Cu2Tl2SiGeSe8 (C2)

Cu2Tl2SiGeSe8 was modelled from CuInSiSe4 (I-4; itself a constructed crystal) by replacing 50% of the Si by Ge in an ordered pattern, then replacing In by Tl.

VASP relaxed the cell in r2SCAN, with PBE PAW potentials (Si, Cu, Ge_d, Se, Tl_d), a 500 eV cutoff, Gaussian smearing of 0.02 eV. That geometry also served for the hybrid HSE06 (VASP). A copy was also relaxed with PBEsol (VASP).

Computing times, on virtual CPUs of a shared AMD EPYC server
Method | k-points | One run
r2SCAN (VASP) | 4×4×4 | not given
r2SCAN (GPAW) | 4×4×4 | 6.1 min on 8 CPUs
PBEsol (VASP) | 4×4×4 | not given
TASK (GPAW) | 4×4×4 | 5.6 min on 8 CPUs
B3PW91 (VASP) | 3×3×2 | not given
HSE06 (VASP) | 3×3×2 | not given
One run is the wall time to compute the 14-atom cell from scratch, at fixed geometry with those k-points, plus any analysis of its bands, orbitals and charges, which differs between methods.

Spin-orbit coupling is left out of the properties listed below, though the crystal holds Tl.

The crystal is monoclinic (C2). Its primitive cell in POSCAR format:
Cu2Tl2SiGeSe8
1.0
-2.9534 2.9534 -5.2573
2.9534 -2.9534 -5.2573
-5.9062 -5.9062 0
Ge Si Cu Se Tl
1 1 2 8 2
Direct
0.4988 0.9988 0.75
0.0015 0.5015 0.25
0.9961 0.0038 0.0018
0.5038 0.4961 0.4982
0.6302 0.0878 0.9982
0.1327 0.5893 0.486
0.6334 0.6401 0.7282
0.1303 0.1561 0.2288
0.5878 0.1302 0.5018
0.0893 0.6327 0.014
0.1401 0.1334 0.7718
0.6561 0.6303 0.2712
0.5011 0.4989 0.0019
0.9989 0.0011 0.4981

Property | r2SCAN | HSE06 | PBEsol
Band gap (eV) | 0.57 | 1.19 | 0.32
Formation energy (eV/atom) | −0.346 | n/a | −0.251
Volume per atom (Å³) | 26.20 | n/a | 25.32
Harmonic-mean electron mass (m_e) | 0.120 | n/a | 0.070

In r2SCAN the gap is direct; the valence edge is mainly Cu d and Se p. mBJ in the program VASP has no result, as it failed a test of convergence.

At 0 K, the machine-learned potential SevenNet-0+D3(BJ) finds no imaginary vibration in a supercell of 56 atoms.